Relaxed structures from a DFT study of InCp adsorbed on hydroxylated β-Ga2O3(010), with 5.8 terminal OH and 5.8 bridging OH per nm²

They can include metastable forms and reference structures, such as a clean host or a free molecule. Learned potentials proposed many of the starting structures, and made any amorphous part.

A slab (C5Ga48H37InO88), relaxed in r2SCAN+rVV10 with the first 64 atoms held:
179
Lattice="11.595 0 0 -2.9132 11.8541 0 0 0 33" pbc="T T F"
H 0.086 2.013 5
H 5.877 2.017 5.003
H 3.481 5.823 5.08
H 9.279 5.826 5.08
H 0.776 6.104 5.14
H 6.575 6.106 5.142
H 3.143 9.469 5.338
H 8.938 9.467 5.337
O 2.661 6.245 5.365
O 8.458 6.245 5.366
O -0.102 5.953 5.536
O 5.697 5.956 5.538
O 2.764 10.25 5.752
O 8.56 10.249 5.751
O -0.211 1.915 5.909
O 5.583 1.913 5.912
H -0.789 7.461 6.334
H 5.008 7.463 6.335
H 4.661 0.448 6.402
H 10.461 0.448 6.402
H -1.98 11.414 6.382
H 3.818 11.414 6.382
H 4.384 3.201 6.571
H 10.173 3.206 6.567
Ga 0.117 4.928 7.009
Ga 5.914 4.929 7.009
Ga 2.827 6.977 6.999
Ga 8.624 6.977 7
O 1.466 0.061 7.066
O 7.263 0.061 7.067
O -1.32 7.886 7.054
O 4.476 7.888 7.054
O 1.3 11.826 7.138
O 7.098 11.827 7.137
O 1.547 3.789 7.156
O 7.344 3.789 7.156
O 4.306 3.982 7.152
O 10.102 3.982 7.155
O 1.374 8.075 7.207
O 7.172 8.075 7.207
Ga 1.709 9.922 7.244
Ga 7.506 9.922 7.244
Ga 1.116 1.959 7.26
Ga 6.912 1.959 7.261
Ga 2.921 4.041 8.534
Ga 8.717 4.042 8.535
Ga 4.236 1.048 8.644
Ga 10.034 1.049 8.644
O 2.686 2.036 8.598
O 8.483 2.036 8.598
O 0.06 5.902 8.586
O 5.857 5.903 8.587
O 2.857 5.961 8.554
O 8.654 5.961 8.554
Ga -0.029 7.827 8.558
Ga 5.768 7.827 8.558
O 0.17 9.835 8.603
O 5.967 9.835 8.604
Ga -1.381 10.825 8.586
Ga 4.416 10.825 8.587
O 2.834 9.941 8.747
O 8.632 9.941 8.747
O 0.025 1.931 8.768
O 5.823 1.93 8.769
O -1.291 7.875 10.043
O 4.506 7.883 10.039
O 7.34 3.85 10.138
O 1.541 3.852 10.134
O 4.147 3.981 10.054
O 9.948 3.984 10.054
Ga -0.034 4.847 10.081
Ga 5.761 4.839 10.072
Ga 2.9 7.004 10.069
Ga 8.695 7 10.072
O 1.33 8.01 10.141
O 7.127 8.011 10.136
O -1.402 11.82 10.149
O 4.276 0.046 10.187
O 10.074 0.048 10.185
Ga 1.329 1.877 10.214
Ga 7.126 1.873 10.223
Ga 1.55 9.989 10.213
Ga 7.343 9.99 10.206
O 4.393 11.816 10.156
O 2.776 2.06 11.647
Ga 8.786 4.044 11.575
Ga 2.985 4.052 11.579
O 0.043 5.894 11.598
O 5.84 5.898 11.576
O 2.813 5.969 11.589
O 8.613 5.962 11.594
Ga -0.124 7.811 11.569
Ga 5.672 7.817 11.564
O 0.097 9.793 11.645
O 5.888 9.807 11.638
Ga 4.356 1.067 11.727
Ga 10.147 1.067 11.722
O 0.164 1.936 11.742
O 5.971 1.925 11.749
O 8.571 2.062 11.657
O 2.708 9.933 11.747
O 8.507 9.934 11.733
Ga -1.474 10.8 11.689
Ga 4.316 10.813 11.71
O 4.271 4.006 13.026
O 10.073 3.991 13.029
O -1.409 7.869 13.021
O 4.381 7.87 13.013
Ga 0.066 4.873 13.123
Ga 5.86 4.89 13.101
Ga 2.806 6.966 13.13
Ga 8.597 6.985 13.121
O 7.035 7.959 13.139
O 4.277 0.026 13.242
O 10.078 0.028 13.241
Ga 1.431 1.904 13.217
O 1.633 3.909 13.17
O 7.42 3.905 13.195
O 1.242 7.947 13.185
Ga 1.446 9.958 13.235
Ga 7.232 9.954 13.21
O -1.419 11.824 13.225
Ga 7.217 1.895 13.266
O 4.369 11.826 13.261
Ga 8.965 4.014 14.547
Ga -0.3 7.85 14.537
Ga 5.491 7.856 14.53
O 2.798 2.142 14.602
O 8.622 2.149 14.615
Ga 3.191 3.995 14.578
O 0.068 5.934 14.649
O 8.636 5.932 14.644
O 5.902 5.976 14.603
O 0.039 9.712 14.601
O 5.851 9.701 14.587
O 5.854 1.94 14.68
O 0.104 1.955 14.72
O 2.871 5.902 14.656
O 2.742 9.908 14.749
O 8.542 9.872 14.726
Ga 4.232 1.022 14.802
Ga 10.05 1.029 14.797
Ga -1.416 10.804 14.763
Ga 4.402 10.804 14.806
H 5.722 2.763 15.203
H 5.462 5.467 15.331
H 0.666 1.597 15.437
H -0.448 5.487 15.363
H 3.374 6.407 15.358
H 9.135 6.4 15.363
H 7.992 10.271 15.437
H 2.207 10.322 15.468
O 4.627 4.032 15.814
O 4.432 7.549 16.023
H 0.923 3.844 16.061
O 9.99 4.268 16.066
O -1.319 7.561 16.054
O 10.248 0.022 16.294
O -1.429 11.783 16.299
O 1.472 11.84 16.277
H 10.31 3.447 16.449
H -1.717 8.35 16.43
H 4.049 8.337 16.419
O 4.6 11.525 16.443
H 6.756 0.208 16.703
H 4.34 3.993 16.735
H -2.307 11.722 16.711
H 0.599 11.693 16.671
H 6.444 11.719 16.662
C 1.588 4.018 16.896
H 1.55 6.238 17.103
H 2.202 1.952 17.473
C 1.886 5.281 17.474
C 2.227 3.014 17.674
C 2.724 5.059 18.588
C 2.934 3.661 18.712
In 0.324 4.084 19.173
H 3.155 5.824 19.218
H 3.538 3.174 19.464

A slab (C5Ga48H37InO88), relaxed in r2SCAN+rVV10 with the first 64 atoms held:
179
Lattice="11.595 0 0 -2.9132 11.8541 0 0 0 33" pbc="T T F"
H 0.086 2.013 5
H 5.877 2.017 5.003
H 3.481 5.823 5.08
H 9.279 5.826 5.08
H 0.776 6.104 5.14
H 6.575 6.106 5.142
H 3.143 9.469 5.338
H 8.938 9.467 5.337
O 2.661 6.245 5.365
O 8.458 6.245 5.366
O -0.102 5.953 5.536
O 5.697 5.956 5.538
O 2.764 10.25 5.752
O 8.56 10.249 5.751
O -0.211 1.915 5.909
O 5.583 1.913 5.912
H -0.789 7.461 6.334
H 5.008 7.463 6.335
H 4.661 0.448 6.402
H 10.461 0.448 6.402
H -1.98 11.414 6.382
H 3.818 11.414 6.382
H 4.384 3.201 6.571
H 10.173 3.206 6.567
Ga 0.117 4.928 7.009
Ga 5.914 4.929 7.009
Ga 2.827 6.977 6.999
Ga 8.624 6.977 7
O 1.466 0.061 7.066
O 7.263 0.061 7.067
O -1.32 7.886 7.054
O 4.476 7.888 7.054
O 1.3 11.826 7.138
O 7.098 11.827 7.137
O 1.547 3.789 7.156
O 7.344 3.789 7.156
O 4.306 3.982 7.152
O 10.102 3.982 7.155
O 1.374 8.075 7.207
O 7.172 8.075 7.207
Ga 1.709 9.922 7.244
Ga 7.506 9.922 7.244
Ga 1.116 1.959 7.26
Ga 6.912 1.959 7.261
Ga 2.921 4.041 8.534
Ga 8.717 4.042 8.535
Ga 4.236 1.048 8.644
Ga 10.034 1.049 8.644
O 2.686 2.036 8.598
O 8.483 2.036 8.598
O 0.06 5.902 8.586
O 5.857 5.903 8.587
O 2.857 5.961 8.554
O 8.654 5.961 8.554
Ga -0.029 7.827 8.558
Ga 5.768 7.827 8.558
O 0.17 9.835 8.603
O 5.967 9.835 8.604
Ga -1.381 10.825 8.586
Ga 4.416 10.825 8.587
O 2.834 9.941 8.747
O 8.632 9.941 8.747
O 0.025 1.931 8.768
O 5.823 1.93 8.769
O -1.293 7.878 10.04
O 4.506 7.882 10.039
O 1.542 3.851 10.134
O 7.339 3.85 10.138
O 4.146 3.983 10.059
O 9.947 3.982 10.057
Ga -0.033 4.841 10.075
Ga 5.76 4.841 10.075
Ga 2.901 7.002 10.071
Ga 8.694 7.003 10.067
O 1.329 8.008 10.139
O 7.127 8.013 10.136
O -1.402 11.819 10.149
O 4.277 0.045 10.186
O 10.073 0.051 10.188
Ga 1.33 1.878 10.214
Ga 7.125 1.874 10.223
Ga 1.551 9.989 10.212
Ga 7.342 9.993 10.207
O 4.392 11.818 10.156
O 2.778 2.058 11.644
Ga 8.783 4.043 11.576
Ga 2.989 4.051 11.592
O 0.038 5.893 11.588
O 5.838 5.899 11.581
O 2.812 5.969 11.591
O 8.613 5.96 11.585
Ga -0.124 7.81 11.563
Ga 5.671 7.82 11.566
O 0.097 9.79 11.643
O 5.887 9.812 11.638
Ga 4.358 1.065 11.726
Ga 10.147 1.065 11.731
O 0.164 1.936 11.742
O 5.97 1.93 11.749
O 8.572 2.065 11.66
O 2.71 9.928 11.743
O 8.504 9.938 11.735
Ga -1.474 10.797 11.688
Ga 4.314 10.814 11.709
O 10.071 3.998 13.046
O -1.413 7.864 13.014
O 4.38 7.875 13.014
O 4.259 4.013 13.05
Ga 0.073 4.865 13.104
Ga 5.849 4.891 13.107
Ga 2.81 6.965 13.132
Ga 8.586 6.99 13.103
O 7.03 7.966 13.133
O 4.281 0.018 13.236
Ga 1.439 1.897 13.213
O 1.636 3.907 13.165
O 7.418 3.913 13.198
O 1.242 7.942 13.18
Ga 1.449 9.953 13.233
Ga 7.231 9.966 13.214
O -1.416 11.818 13.224
O 10.078 0.04 13.258
Ga 7.216 1.897 13.267
O 4.366 11.828 13.258
Ga 8.957 4.019 14.549
Ga -0.297 7.846 14.521
Ga 5.49 7.862 14.531
O 2.807 2.131 14.586
O 8.618 2.16 14.612
Ga 3.178 3.997 14.622
O 0.071 5.929 14.63
O 5.904 5.982 14.607
O 8.626 5.952 14.64
O 0.038 9.7 14.602
O 5.851 9.705 14.587
O 5.855 1.937 14.68
O 0.1 1.97 14.696
O 2.878 5.916 14.663
O 2.745 9.907 14.746
O 8.543 9.866 14.729
Ga 4.237 1.013 14.796
Ga 10.05 1.052 14.819
Ga -1.416 10.8 14.764
Ga 4.402 10.808 14.805
H 5.716 2.762 15.2
H -0.438 5.489 15.346
H 5.46 5.475 15.334
H 9.163 6.46 15.311
H 0.649 1.677 15.446
H 3.372 6.424 15.368
H 7.996 10.281 15.436
H 2.21 10.321 15.465
H 1.008 3.829 15.815
O 4.65 4.033 15.825
O -1.334 7.525 16.038
O 4.445 7.556 16.033
O 9.965 4.192 16.127
O 10.266 0.014 16.291
O -1.405 11.745 16.315
O 1.479 11.829 16.27
H -1.746 8.31 16.409
H 4.075 8.342 16.444
O 4.608 11.534 16.439
H 6.762 0.212 16.702
C 1.611 3.991 16.698
H 4.363 3.98 16.746
H 9.504 4.8 16.716
H -2.29 11.725 16.713
H 0.607 11.673 16.663
H 6.467 11.715 16.672
H 1.357 6.177 17.077
H 2.271 1.921 17.236
C 1.704 5.214 17.421
C 2.186 2.963 17.508
In -0.114 3.661 18.562
C 2.371 4.95 18.632
C 2.671 3.57 18.685
H 2.623 5.683 19.385
H 3.181 3.061 19.49

A slab (C5Ga48H37InO88), relaxed in r2SCAN+rVV10 with the first 64 atoms held:
179
Lattice="11.595 0 0 -2.9132 11.8541 0 0 0 33" pbc="T T F"
H 0.086 2.013 5
H 5.877 2.017 5.003
H 3.481 5.823 5.08
H 9.279 5.826 5.08
H 0.776 6.104 5.14
H 6.575 6.106 5.142
H 3.143 9.469 5.338
H 8.938 9.467 5.337
O 2.661 6.245 5.365
O 8.458 6.245 5.366
O -0.102 5.953 5.536
O 5.697 5.956 5.538
O 2.764 10.25 5.752
O 8.56 10.249 5.751
O -0.211 1.915 5.909
O 5.583 1.913 5.912
H -0.789 7.461 6.334
H 5.008 7.463 6.335
H 4.661 0.448 6.402
H 10.461 0.448 6.402
H -1.98 11.414 6.382
H 3.818 11.414 6.382
H 4.384 3.201 6.571
H 10.173 3.206 6.567
Ga 0.117 4.928 7.009
Ga 5.914 4.929 7.009
Ga 2.827 6.977 6.999
Ga 8.624 6.977 7
O 1.466 0.061 7.066
O 7.263 0.061 7.067
O -1.32 7.886 7.054
O 4.476 7.888 7.054
O 1.3 11.826 7.138
O 7.098 11.827 7.137
O 1.547 3.789 7.156
O 7.344 3.789 7.156
O 4.306 3.982 7.152
O 10.102 3.982 7.155
O 1.374 8.075 7.207
O 7.172 8.075 7.207
Ga 1.709 9.922 7.244
Ga 7.506 9.922 7.244
Ga 1.116 1.959 7.26
Ga 6.912 1.959 7.261
Ga 2.921 4.041 8.534
Ga 8.717 4.042 8.535
Ga 4.236 1.048 8.644
Ga 10.034 1.049 8.644
O 2.686 2.036 8.598
O 8.483 2.036 8.598
O 0.06 5.902 8.586
O 5.857 5.903 8.587
O 2.857 5.961 8.554
O 8.654 5.961 8.554
Ga -0.029 7.827 8.558
Ga 5.768 7.827 8.558
O 0.17 9.835 8.603
O 5.967 9.835 8.604
Ga -1.381 10.825 8.586
Ga 4.416 10.825 8.587
O 2.834 9.941 8.747
O 8.632 9.941 8.747
O 0.025 1.931 8.768
O 5.823 1.93 8.769
O 4.149 3.978 10.049
O 9.948 3.979 10.047
O -1.294 7.879 10.039
O 4.504 7.881 10.039
O 1.542 3.847 10.134
O 7.338 3.847 10.134
Ga -0.034 4.837 10.068
Ga 5.76 4.837 10.068
Ga 2.898 7.002 10.074
Ga 8.694 7.002 10.073
O 1.329 8.012 10.139
O 7.128 8.015 10.137
O 4.277 0.046 10.187
O 10.073 0.05 10.189
Ga 1.33 1.87 10.219
Ga 7.127 1.868 10.222
Ga 1.549 9.991 10.213
Ga 7.348 9.994 10.211
O -1.4 11.814 10.157
O 4.395 11.814 10.157
Ga 2.987 4.042 11.571
Ga 8.781 4.041 11.561
O 0.047 5.901 11.57
O 5.846 5.904 11.566
O 2.814 5.96 11.593
O 8.611 5.959 11.593
Ga -0.128 7.816 11.563
Ga 5.672 7.82 11.564
O 0.092 9.796 11.649
O 5.889 9.803 11.645
Ga 4.354 1.062 11.731
Ga 10.152 1.065 11.735
O 0.175 1.922 11.744
O 5.97 1.921 11.745
O 2.778 2.058 11.655
O 8.574 2.06 11.66
O 2.708 9.934 11.745
O 8.507 9.944 11.742
Ga -1.475 10.814 11.713
Ga 4.318 10.811 11.711
O 4.289 4.013 13.005
O 10.085 4.007 13.003
O -1.413 7.847 13.019
O 4.38 7.851 13.018
Ga 0.084 4.883 13.084
Ga 5.875 4.9 13.089
Ga 2.805 6.948 13.142
Ga 8.594 6.964 13.133
O 7.041 7.95 13.149
O 4.268 0.021 13.246
O 1.641 3.909 13.173
O 7.428 3.908 13.177
O 1.249 7.939 13.171
Ga 1.447 9.952 13.232
Ga 7.238 9.957 13.223
O 10.069 0.032 13.257
Ga 1.422 1.9 13.253
Ga 7.203 1.891 13.265
O -1.435 11.827 13.267
O 4.364 11.823 13.262
Ga 8.99 3.993 14.508
Ga -0.294 7.847 14.526
Ga 5.494 7.852 14.529
O 0.032 1.977 14.643
O 2.806 2.157 14.609
O 8.585 2.159 14.631
Ga 3.229 3.99 14.553
O 0.096 5.943 14.61
O 5.918 5.974 14.601
O 0.042 9.695 14.586
O 5.843 9.695 14.588
O 5.838 1.936 14.666
O 2.868 5.883 14.682
O 8.656 5.896 14.671
O 2.741 9.897 14.75
O 8.539 9.866 14.725
Ga 4.221 1.01 14.812
Ga 10.02 1.029 14.82
Ga -1.411 10.791 14.804
Ga 4.396 10.801 14.808
H -0.017 2.752 15.231
H 5.709 2.761 15.188
H -0.411 5.476 15.315
H 5.477 5.451 15.319
H 3.389 6.394 15.37
H 9.184 6.397 15.357
H 8.002 10.264 15.448
H 2.203 10.313 15.466
O 4.662 4.033 15.79
O 10.291 4.053 15.881
O -1.333 7.519 16.032
O 4.432 7.539 16.024
O 10.25 0.01 16.296
O 1.477 11.83 16.285
H -1.717 8.304 16.433
H 4.021 8.329 16.387
O 4.579 11.529 16.443
O -1.329 11.515 16.452
H 6.705 0.166 16.706
H 4.392 3.995 16.718
H 0.972 4.574 16.655
H 0.599 11.676 16.674
H 6.457 11.697 16.682
H -2.217 11.782 16.733
H 9.972 4.019 16.786
H 1.667 1.99 17.068
C 1.757 4.216 17.304
C 2.096 2.858 17.546
C 2.613 5.033 18.088
H 2.623 6.113 18.104
C 3.167 2.838 18.47
H 3.675 1.952 18.824
C 3.487 4.181 18.807
H 4.269 4.499 19.481
In 1.084 3.732 19.78

A slab (C5Ga48H37InO88), relaxed in r2SCAN+rVV10 with the first 64 atoms held:
179
Lattice="11.595 0 0 -2.9132 11.8541 0 0 0 33" pbc="T T F"
H 0.086 2.013 5
H 5.877 2.017 5.003
H 3.481 5.823 5.08
H 9.279 5.826 5.08
H 0.776 6.104 5.14
H 6.575 6.106 5.142
H 3.143 9.469 5.338
H 8.938 9.467 5.337
O 2.661 6.245 5.365
O 8.458 6.245 5.366
O -0.102 5.953 5.536
O 5.697 5.956 5.538
O 2.764 10.25 5.752
O 8.56 10.249 5.751
O -0.211 1.915 5.909
O 5.583 1.913 5.912
H -0.789 7.461 6.334
H 5.008 7.463 6.335
H 4.661 0.448 6.402
H 10.461 0.448 6.402
H -1.98 11.414 6.382
H 3.818 11.414 6.382
H 4.384 3.201 6.571
H 10.173 3.206 6.567
Ga 0.117 4.928 7.009
Ga 5.914 4.929 7.009
Ga 2.827 6.977 6.999
Ga 8.624 6.977 7
O 1.466 0.061 7.066
O 7.263 0.061 7.067
O -1.32 7.886 7.054
O 4.476 7.888 7.054
O 1.3 11.826 7.138
O 7.098 11.827 7.137
O 1.547 3.789 7.156
O 7.344 3.789 7.156
O 4.306 3.982 7.152
O 10.102 3.982 7.155
O 1.374 8.075 7.207
O 7.172 8.075 7.207
Ga 1.709 9.922 7.244
Ga 7.506 9.922 7.244
Ga 1.116 1.959 7.26
Ga 6.912 1.959 7.261
Ga 2.921 4.041 8.534
Ga 8.717 4.042 8.535
Ga 4.236 1.048 8.644
Ga 10.034 1.049 8.644
O 2.686 2.036 8.598
O 8.483 2.036 8.598
O 0.06 5.902 8.586
O 5.857 5.903 8.587
O 2.857 5.961 8.554
O 8.654 5.961 8.554
Ga -0.029 7.827 8.558
Ga 5.768 7.827 8.558
O 0.17 9.835 8.603
O 5.967 9.835 8.604
Ga -1.381 10.825 8.586
Ga 4.416 10.825 8.587
O 2.834 9.941 8.747
O 8.632 9.941 8.747
O 0.025 1.931 8.768
O 5.823 1.93 8.769
O 4.149 3.978 10.049
O 9.948 3.978 10.047
O -1.294 7.88 10.039
O 4.504 7.88 10.04
O 1.542 3.847 10.133
O 7.338 3.847 10.134
Ga -0.034 4.836 10.066
Ga 5.76 4.838 10.069
Ga 2.897 7.002 10.074
Ga 8.694 7.002 10.073
O 1.33 8.014 10.14
O 7.128 8.015 10.138
O 4.277 0.047 10.188
O 10.072 0.048 10.188
Ga 1.331 1.869 10.219
Ga 7.127 1.868 10.222
Ga 1.55 9.992 10.213
Ga 7.348 9.993 10.211
O -1.4 11.813 10.158
O 4.395 11.814 10.158
Ga 2.986 4.041 11.569
Ga 8.781 4.041 11.559
O 0.048 5.903 11.565
O 5.846 5.903 11.568
O 2.813 5.96 11.593
O 8.611 5.959 11.593
Ga -0.128 7.819 11.563
Ga 5.671 7.819 11.565
O 0.091 9.797 11.65
O 5.888 9.8 11.648
Ga 4.353 1.063 11.732
Ga 10.151 1.064 11.733
O 0.173 1.921 11.741
O 5.97 1.921 11.745
O 2.777 2.057 11.655
O 8.573 2.06 11.661
O 2.709 9.936 11.746
O 8.507 9.941 11.744
Ga -1.476 10.814 11.715
Ga 4.319 10.812 11.713
O 4.288 4.011 13.005
O 10.087 4.01 13
O -1.413 7.845 13.021
O 4.382 7.848 13.02
Ga 0.086 4.888 13.079
Ga 5.874 4.898 13.09
Ga 2.804 6.949 13.142
Ga 8.596 6.96 13.136
O 4.266 0.023 13.247
O 1.639 3.909 13.171
O 7.429 3.909 13.177
O 1.249 7.941 13.169
O 7.043 7.947 13.155
Ga 1.448 9.953 13.232
Ga 7.24 9.954 13.226
O 10.063 0.028 13.253
Ga 1.416 1.9 13.254
Ga 7.201 1.893 13.266
O -1.44 11.828 13.268
O 4.363 11.825 13.264
Ga 3.222 3.988 14.547
Ga 8.994 3.994 14.506
Ga -0.291 7.847 14.526
Ga 5.495 7.849 14.532
O 0.02 1.983 14.636
O 2.799 2.155 14.612
O 8.584 2.162 14.634
O 0.104 5.945 14.604
O 5.916 5.966 14.606
O 0.042 9.695 14.585
O 5.843 9.693 14.589
O 5.833 1.944 14.665
O 2.866 5.882 14.682
O 8.66 5.892 14.677
O 2.741 9.895 14.749
O 8.54 9.875 14.733
Ga 4.218 1.013 14.814
Ga 10.015 1.023 14.814
Ga -1.408 10.794 14.807
Ga 4.396 10.798 14.808
H -0.093 2.8 15.159
H 5.708 2.764 15.194
H 5.468 5.449 15.324
H -0.378 5.462 15.317
H 3.389 6.389 15.371
H 9.194 6.391 15.361
H 2.205 10.319 15.463
H 8.005 10.277 15.455
O 4.633 4.034 15.805
O 10.327 4.048 15.856
O -1.324 7.513 16.035
O 4.434 7.533 16.027
O 10.251 0.014 16.295
O 1.49 11.824 16.279
H -1.708 8.296 16.441
H 4.018 8.322 16.388
O 4.579 11.531 16.441
O -1.289 11.522 16.451
H 6.699 0.155 16.708
H 4.35 3.994 16.729
H 0.608 11.663 16.657
H 6.459 11.7 16.682
H -2.153 11.848 16.738
H 10.044 3.949 16.768
H 1.144 2.452 16.881
H 1.074 5.164 16.977
C 1.79 3.098 17.454
C 1.765 4.518 17.498
C 2.862 2.653 18.264
C 2.821 4.948 18.34
H 3.159 1.624 18.404
H 3.087 5.974 18.55
C 3.5 3.796 18.812
H 4.361 3.79 19.466
In 1.112 3.71 19.898
